Relaxed structures: amorphous La50Hf42Pb8 oxide

A learned potential made each cell by melting and quenching, and DFT then relaxed it at 0 K.

A cell of the glass, with its volume free (Hf15La18O60Pb3), relaxed in r2SCAN+rVV10:
96
Lattice="11.3754 0 0 0 11.3754 0 0 0 11.3754" pbc="T T T"
O 6.101 2.272 0.024
O 7.091 7.582 0.085
O 4.801 6.042 0.326
O 3.783 9.386 0.257
O 3.171 0.843 0.367
O 7.206 4.841 0.464
Pb 1.998 2.749 0.719
Pb 10.91 7.787 0.77
La 10.216 0.636 1.218
La 7.541 9.838 1.209
O 5.631 11.25 1.267
La 9.346 4.344 1.546
La 3.249 7.411 1.577
Hf 6.512 6.401 1.69
Hf 3.677 10.834 1.793
O 7.978 0.996 1.928
O 4.868 3.595 1.985
Hf 6.014 1.726 2.059
O 10.933 2.716 2.084
O 10.535 6.136 2.524
O 1.209 7.943 2.607
O 9.531 10.061 2.651
O 7.156 8.112 2.77
O 5.013 6.779 2.933
O 7.739 5.38 3.027
O 4.082 9.273 3.015
O 1.976 11.208 2.983
O 4.397 0.985 3.158
O 2.111 2.832 3.239
O 2.603 5.596 3.31
Hf 3.959 4.168 3.729
Hf 0.734 6.256 3.754
O 6.759 2.258 3.911
La 0.251 9.753 3.86
Hf 0.038 2.737 4.009
O 10.785 0.731 4.12
Hf 5.509 8.458 4.152
La 8.489 0.367 4.262
La 8.822 7.383 4.32
Hf 2.732 1.197 4.393
O 9.408 3.115 4.514
Hf 7.481 4.055 4.731
O 6.447 10.338 4.741
O 0.315 4.596 4.811
O 5.553 4.851 4.756
O 11.227 7.446 5.08
O 3.877 2.779 5.231
O 4.234 7.821 5.535
O 9.274 9.598 5.541
O 1.194 1.993 5.616
O 8.519 5.559 5.707
O 6.923 7.888 5.656
O 3.506 0.215 5.972
La 5.652 1.144 5.995
O 0.933 10.06 6.004
O 7.091 3.267 6.526
La 11.065 0.548 6.658
Hf 7.391 9.668 6.662
La 10.305 4.577 6.751
La 3.268 9.393 6.848
O 7.898 0.318 6.851
La 5.46 6.126 6.915
La 10.842 8.519 7.335
O 3.38 5.04 7.377
O 5.605 9.962 7.64
O 10.043 2.428 7.731
La 2.944 2.872 7.695
O 5.165 1.775 8.219
O 11.154 6.344 8.192
O 8.547 9.161 8.244
O 1.579 8.533 8.278
O 4.163 7.577 8.39
O 1.275 1.253 8.467
La 7.62 2.662 8.599
O 6.869 7.023 8.672
O 10.794 10.623 8.691
O 0.714 3.95 8.873
La 2.301 6.407 8.873
O 8.989 4.798 8.954
Hf 11.078 2.23 9.507
O 6.253 4.503 9.455
Hf 8.881 10.706 9.525
La 5.631 8.603 9.741
Pb 1.428 10.754 9.797
Hf 10.871 5.31 9.942
O 9.209 1.292 10
Hf 7.675 5.896 10.053
La 4.954 0.665 10.227
O 3.609 3.378 10.21
O 6.953 10.647 10.233
O 0.468 1.069 11.049
O 10.536 3.583 10.952
O 0.949 6.347 10.969
Hf 5.182 4.103 11.135
O 9.488 6.2 11.163
O 9.511 10.064 11.241

A cell of the glass, with its volume free (Hf16La18O62Pb3), relaxed in r2SCAN+rVV10:
99
Lattice="11.5232 0 0 0 11.5232 0 0 0 11.5232" pbc="T T T"
O 6.764 0.734 0.037
O 10.036 3.322 0.099
O 4.128 10.856 0.327
O 9.844 0.339 0.361
O 8.439 5.814 0.352
O 1.113 4.252 0.499
La 4.539 8.341 0.572
O 11.015 8.277 0.58
O 1.427 10.904 0.626
La 0.285 1.962 0.655
O 2.725 1.672 0.781
La 5.284 2.45 0.938
Hf 9.284 7.472 1.11
Hf 2.784 4.833 1.396
La 7.936 10.639 1.382
O 2.886 6.768 1.733
Hf 3.061 0.096 2.018
La 1.057 8.771 2.039
La 8.93 4.151 2.271
O 4.654 4.39 2.313
O 10.185 6.203 2.447
O 8.314 8.546 2.399
O 3.422 9.513 2.494
O 11.044 2.568 2.794
O 6.976 2.652 2.907
O 6.155 10.518 2.886
O 4.319 1.266 2.989
O 2.101 4.26 3.202
O 8.72 11.392 3.523
O 11.091 9.713 3.604
O 1.787 11.521 3.586
Hf 5.839 4.044 3.869
O 7.401 5.197 3.927
O 5.454 7.717 3.897
Hf 4.795 9.546 3.934
La 10.87 0.486 4.039
O 1.227 7.629 4.073
Hf 0.512 3.638 4.238
La 3.175 6.538 4.326
Pb 8.879 9.343 4.5
La 6.767 0.81 4.576
O 10.206 4.305 4.709
La 10.73 6.612 4.748
La 3.169 1.394 5.208
O 4.847 5.263 5.225
O 4.789 11.171 5.237
O 0.831 2.066 5.325
O 5.287 2.736 5.457
O 3.534 8.752 5.502
La 1.255 9.587 5.472
O 1.266 5.109 5.596
La 6.717 6.803 5.842
O 7.317 10.41 6.024
O 10.423 11.145 6.253
O 8.973 6.575 6.356
O 8.29 1.567 6.496
O 11.225 8.225 6.501
O 2.275 11.344 6.66
La 9.032 3.949 6.929
Hf 4.896 4.181 6.989
O 6.799 4.747 6.993
La 4.837 9.98 7.216
Hf 8.61 11.294 7.353
O 3.009 3.095 7.483
Hf 1.125 4.518 7.52
O 4.031 5.998 7.604
O 11.354 3.097 7.746
La 0.426 0.879 7.751
O 6.217 8.238 7.825
O 11.078 5.674 7.859
Hf 10.055 7.453 7.947
O 8.941 9.242 8.394
Pb 1.864 8.501 8.684
O 6.855 11.285 8.699
O 9.831 0.422 8.923
O 5.032 4.042 9.036
O 8.513 3.889 9.187
O 8.454 6.695 9.228
O 2.131 4.882 9.266
O 3.895 10.556 9.258
O 11.391 7.99 9.379
O 1.165 10.583 9.397
Hf 7.378 8.38 9.456
Hf 3.215 3.048 9.602
Hf 4.074 5.913 9.572
O 1.632 1.737 9.814
O 4.341 1.46 10.153
Hf 5.596 11.279 10.24
Hf 7.403 5.123 10.295
O 5.888 6.583 10.32
La 8.594 1.89 10.427
O 3.198 7.573 10.378
La 10.572 10.024 10.419
Hf 2.574 0.029 10.528
Pb 11.098 5.195 10.712
O 6.125 9.401 10.788
O 3.809 4.339 11.182
O 8.595 8.848 11.178
O 7.051 3.577 11.502

A cell of the glass, with its volume free (Hf16La20O65Pb3), relaxed in r2SCAN+rVV10:
104
Lattice="11.6782 0 0 0 11.6782 0 0 0 11.6782" pbc="T T T"
O 10.353 3.846 0.054
La 5.973 6.656 0.398
La 11.303 6.994 0.468
O 10.747 0.882 0.613
O 2.029 6.91 0.84
La 5.296 10.455 0.907
O 2.889 9.666 0.998
La 0.582 10.541 1.024
La 6.318 2.608 1.097
O 2.246 3.538 1.131
Hf 9.05 4.64 1.539
O 9.128 6.631 1.451
Hf 9.041 0.291 1.622
La 0.172 2.607 1.639
O 4.01 5.525 1.659
O 7.01 0.289 1.823
O 6.367 8.527 1.927
O 8.933 2.475 1.996
O 6.916 4.782 2.052
O 11.091 4.877 2.246
O 0.081 8.465 2.297
O 1.195 0.622 2.502
O 4.382 2.306 2.468
O 10.033 10.449 2.455
Hf 3.526 4.02 2.83
La 8.681 8.435 2.972
La 2.078 7.827 3.121
O 4.899 11.166 3.403
O 8.758 0.511 3.772
O 8.937 4.548 3.781
La 2.945 0.634 3.921
Hf 6.689 0.211 3.993
O 1.808 4.073 3.973
Pb 5.368 8.669 4.003
O 6.852 2.492 4.106
Hf 8.958 2.473 4.128
O 11.031 2.557 4.143
Hf 6.758 4.944 4.06
Hf 11.481 4.626 4.17
O 2.086 9.963 4.227
O 4.754 4.716 4.316
O 7.233 9.939 4.331
O 6.91 6.894 4.427
La 11.397 10.431 4.541
O 0.425 6.475 4.552
O 9.735 8.792 5.108
O 2.984 7.353 5.28
O 3.959 2.073 5.754
O 6.734 0.367 6.015
La 2.748 5.307 6.023
O 1.624 0.581 6.134
O 7.181 4.612 6.054
O 10.795 4.58 6.114
O 8.93 2.516 6.175
O 10.329 11.486 6.215
La 10.945 7.147 6.416
La 2.789 9.427 6.415
La 8.373 10.331 6.538
La 6.142 2.548 6.589
La 11.233 1.781 6.747
O 0.52 9.085 6.691
O 5.088 8.759 6.761
La 6.376 6.854 6.958
Hf 8.981 4.368 7.078
Hf 2.981 1.536 7.347
O 8.781 6.379 7.286
O 4.574 5.274 7.371
O 1.128 6.03 7.727
O 1.442 2.949 7.776
O 3.769 11.498 7.965
O 7.493 8.839 8.318
O 4.477 2.676 8.529
O 7.873 3.64 8.622
Hf 0.754 4.591 8.94
O 10.322 4.605 8.865
La 5.054 9.647 8.894
O 9.549 10.755 8.917
La 0.235 9.434 9.04
O 10.441 1.964 9.151
O 2.71 8.939 9.174
Hf 4.651 4.778 9.321
O 6.224 6.058 9.363
Pb 6.642 0.98 9.573
O 2.651 4.256 9.736
La 8.534 6.348 9.696
O 10.072 8.105 9.83
Hf 8.381 9.463 10.119
Hf 9.195 3.288 10.198
Hf 10.219 0.365 10.329
O 6.679 10.596 10.346
O 0.374 11.345 10.291
O 3.837 6.396 10.558
Pb 3.367 2.03 10.676
O 0.751 5.431 10.783
O 8.369 1.57 10.957
O 7.649 7.91 11.108
Hf 2.833 8.291 11.118
O 0.801 8.74 11.129
O 4.819 8.738 11.097
O 4.785 3.826 11.191
O 5.252 1.002 11.3
O 7.955 4.543 11.365
O 9.158 10.666 11.608
Hf 2.64 5.162 11.664

A cell of the glass, with its volume free (Hf16La18O62Pb3), relaxed in r2SCAN+rVV10:
99
Lattice="11.3594 0 0 0 11.3594 0 0 0 11.3594" pbc="T T T"
Hf 3.668 1.25 0.013
O 11.023 4.664 0.174
O 4.995 5.273 0.232
O 7.829 6.208 0.73
Hf 0.638 6.452 0.754
O 4.274 8.112 0.923
Pb 9.085 1.795 0.964
La 6.244 3.428 1.135
O 2.186 5.135 1.139
O 4.443 10.885 1.097
O 1.966 0.642 1.151
Hf 2.686 9.376 1.483
O 3.985 2.565 1.637
La 1.466 3.021 1.708
O 0.434 10.031 1.742
O 7.861 10.777 1.875
O 1.822 7.619 2.016
La 6.1 9.232 1.958
La 9.75 9.023 2.113
La 3.975 6.147 2.226
O 8.707 3.944 2.287
O 10.269 6.546 2.389
O 10.866 2.062 2.612
Hf 8.232 5.881 2.663
O 6.266 5.084 3
O 6.376 1.827 3.093
La 4.186 0.86 3.424
O 7.557 7.744 3.368
O 2.796 10.192 3.365
La 0.607 0.134 3.66
Hf 7.803 0.343 3.689
O 4.64 7.794 3.727
Hf 10.053 3.477 3.793
O 0.453 4.559 3.771
O 2.181 2.008 3.901
O 9.639 10.819 3.894
O 10.824 8.423 4.138
O 6.269 10.393 4.074
O 8.587 2.167 4.413
O 9.181 5.295 4.528
Hf 11.076 6.5 4.461
La 6.452 3.542 4.804
Hf 6.223 7.765 4.996
La 2.724 8.661 5.212
O 1.564 6.596 5.411
O 10.845 2.691 5.602
O 0.888 10.26 5.602
O 5.023 0.838 5.717
La 1.802 3.61 5.665
O 4.273 3.922 5.834
O 7.939 0.218 5.917
O 6.248 5.987 5.866
O 4.905 8.955 6.103
La 9.754 9.382 6.069
O 7.504 8.784 6.167
O 10.369 6.87 6.329
Hf 6.172 10.578 6.272
Hf 9.241 1.793 6.39
O 7.962 3.412 6.643
O 1.979 1.419 7.04
O 10.4 0.121 7.152
La 8.524 5.711 7.202
Hf 4.85 5.254 7.343
Hf 1.096 11.072 7.414
O 2.214 9.37 7.685
La 4.182 1.606 7.811
O 1.481 4.459 7.925
La 0.852 6.82 7.996
O 5.755 11.133 8.118
O 3.678 6.493 8.273
O 9.572 2.16 8.399
O 10.642 8.651 8.407
O 6.476 5.442 8.487
O 4.453 3.742 8.582
O 8.433 10.189 8.802
O 10.16 5.086 8.897
Pb 7.164 2.866 9.065
O 0.485 0.076 9.292
Hf 9.749 0.275 9.253
La 0.173 3.199 9.331
O 8.386 6.895 9.42
Pb 3.584 9.279 9.363
O 3.51 0.197 9.632
Hf 9.301 8.642 9.866
La 3.104 4.872 10.167
O 8.186 1.032 10.291
O 1.454 6.597 10.303
La 6.507 10.944 10.27
La 6.203 6.866 10.374
O 2.319 2.693 10.647
Hf 9.336 5.501 10.732
O 5.53 1.834 10.809
O 8.103 3.884 10.767
O 1.986 9.609 10.956
O 10.066 10.252 10.972
O 10.857 1.508 11.062
O 7.288 8.858 11.062
O 10.306 7.41 11.251
Hf 0.586 11.061 11.314

A cell of the glass, with its volume free (Hf16La20O65Pb3), relaxed in r2SCAN+rVV10:
104
Lattice="11.6814 0 0 0 11.6814 0 0 0 11.6814" pbc="T T T"
O 7.542 1.06 0.087
Hf 10.473 8.591 0.097
La 2.521 1.813 0.194
O 3.991 4.168 0.451
O 3.382 7.043 0.635
O 0.706 8.592 0.625
O 9.583 10.303 0.594
Hf 5.327 7.98 0.93
O 0.176 0.72 0.963
La 6.014 2.725 0.96
O 6.959 9.039 1.317
La 9.584 1.195 1.385
O 10.639 3.746 1.458
O 7.713 5.379 1.51
O 2.566 11.373 1.718
Hf 9.634 5.577 1.809
O 9.975 7.559 1.783
O 4.192 9.347 1.859
O 1.579 5.279 1.958
Hf 3.607 5.455 2.005
O 2.042 2.354 2.489
O 5.299 6.65 2.485
O 4.919 1.024 2.567
Hf 0.952 0.48 2.761
O 4.73 3.949 2.924
La 8.576 9.405 2.878
O 7.472 2.538 2.973
O 8.431 0.045 3.233
Hf 3.936 10.819 3.161
O 11.091 1.673 3.395
La 0.363 3.865 3.541
Hf 3.697 2.377 3.724
O 9.964 5.207 3.724
La 6.957 4.727 3.841
O 0.105 10.659 3.792
Hf 6.669 0.822 3.908
O 7.681 7.388 3.904
O 2.969 6.105 3.978
O 5.763 10.671 4.09
O 2.745 0.541 4.312
O 2.923 9.433 4.345
Hf 1.956 7.725 4.418
Pb 5.605 7.803 4.508
O 0.032 7.983 4.786
O 5.393 2.314 4.912
O 2.558 3.373 5.031
La 9.67 1.406 5.288
La 9.507 7.024 5.316
O 9.352 9.6 5.333
O 5.686 5.695 5.589
Hf 11.286 9.943 5.553
O 11.227 3.095 5.668
O 7.379 0.737 5.798
O 8.309 4.934 6.036
La 3.414 5.224 6.305
O 2.501 7.433 6.259
O 11.267 0.162 6.419
La 1.647 1.701 6.441
La 3.099 9.819 6.797
Pb 5.567 1.948 7.016
O 7.797 7.633 6.959
O 0.796 9.496 7.116
La 7.43 10.208 7.134
O 1.074 5.056 7.213
Hf 6.923 5.753 7.303
O 3.264 0.343 7.392
La 10.296 4.27 7.367
O 10.377 6.926 7.511
O 5.184 9.643 7.704
O 9.358 1.913 7.796
O 3.264 3.433 8.01
O 6.397 3.868 8.038
O 5.136 6.425 8.216
La 0.924 7.369 8.291
O 0.579 2.195 8.403
O 9.35 10.005 8.464
La 10.792 0.417 8.771
Hf 9.109 7.935 8.829
Hf 1.509 4.011 8.897
O 8.149 5.938 9.028
O 6.899 0.051 9.051
O 3.08 8.68 9.09
Hf 5.109 8.228 9.195
O 7.111 8.77 9.162
La 4.454 0.055 9.377
O 11.263 4.737 9.39
La 7.689 2.176 9.573
O 2.5 5.642 9.596
O 10.983 8.243 9.834
La 4.669 4.572 9.874
O 2.507 11.644 10.525
O 4.781 1.996 10.601
O 9.928 2.12 10.62
O 1.201 3.409 10.921
O 6.923 4.074 10.864
O 5.879 6.818 10.936
O 8.689 7.853 10.926
O 5.046 9.453 10.908
Hf 7.75 5.921 11.022
La 7.468 10.267 10.975
Hf 10.915 3.741 11.107
O 9.72 5.403 11.415
Pb 1.328 6.296 11.653
La 2.584 9.66 11.672

A cell of the glass, with its volume free (Hf15La18O60Pb3), relaxed in r2SCAN+rVV10:
96
Lattice="11.3458 0 0 0 11.3458 0 0 0 11.3458" pbc="T T T"
La 8.45 2.692 0.043
La 1.031 8.138 0.078
O 6.853 0.952 0.156
La 0.406 0.599 0.363
O 8.054 9.134 0.488
O 9.893 7.13 0.842
O 2.502 0.187 1.079
O 4.483 2.162 1.063
O 11.231 9.9 1.243
O 10.422 2.215 1.313
Pb 6.646 5.519 1.484
O 1.157 6.379 1.548
O 2.894 8.63 1.574
O 5.043 10.391 1.562
O 4.383 4.781 1.723
O 5.43 7.468 1.912
O 7.243 3.186 2.044
Hf 10.749 5.968 2.36
La 9.533 9.262 2.4
La 6.171 1.127 2.489
O 9.508 4.42 2.51
Hf 3.214 10.376 2.548
La 3.059 2.852 2.731
La 3.281 6.496 2.785
O 7.94 10.73 3.074
O 0.941 1.421 3.153
Hf 10.763 2.787 3.225
O 0.613 4.402 3.279
O 4.029 0.929 3.582
La 6.261 8.727 3.605
O 10.106 7.237 3.77
O 8.92 2.038 3.918
Hf 7.879 3.913 3.904
O 7.419 5.921 4.003
O 1.708 10.148 4.1
O 4.395 9.832 4.207
O 3.225 4.399 4.496
O 6.203 3.352 4.643
O 10.326 10.705 4.649
O 1.721 7.028 4.673
O 4.778 7.087 4.696
Hf 8.527 0.345 4.853
Hf 0.863 0.455 4.977
O 6.543 0.36 5.09
La 0.146 8.594 5.326
O 11.32 2.446 5.365
O 7.891 8.534 5.45
Hf 4.551 0.369 5.545
O 9.165 4.425 5.531
Hf 8.565 6.616 5.529
La 1.294 4.921 5.572
La 3.425 8.438 5.809
O 2.517 0.871 5.927
La 5.081 4.916 5.954
O 10.306 7.022 6.546
O 4.693 2.057 6.628
O 9.065 1.165 6.662
O 4.779 10.134 6.811
O 0.671 10.421 6.887
Hf 9.988 3.047 7.033
O 7.366 6.359 7.09
O 2.945 4.949 7.461
O 1.521 7.775 7.549
O 11.283 4.624 7.646
O 4.514 7.381 7.622
La 6.487 8.688 7.755
Pb 6.401 2.031 8.03
La 2.698 2.239 7.977
O 5.919 4.246 8.066
O 11.216 1.995 8.321
Hf 11.083 6.617 8.37
La 10.147 11.17 8.353
O 8.65 3.581 8.458
Hf 1.89 9.891 8.526
Hf 3.005 6.579 8.704
O 2.982 0.093 8.802
Hf 7.463 5.225 8.88
O 8.423 9.52 9.104
O 4.655 2.146 9.412
O 9.388 6.041 9.373
O 10.7 8.222 9.55
O 1.197 6.066 9.691
O 7.047 7.161 9.824
O 2.818 8.583 9.794
O 0.602 10.514 9.803
O 5.873 10.065 9.885
Pb 0.222 3.869 10.022
O 2.153 2.958 10.279
O 4.086 6.236 10.325
O 9.293 0.536 10.425
Hf 8.921 7.78 10.411
O 6.926 4.369 10.662
Hf 7.64 10.666 10.661
La 4.29 0.41 10.839
La 4.432 3.959 10.806
La 4.9 8.286 11.224
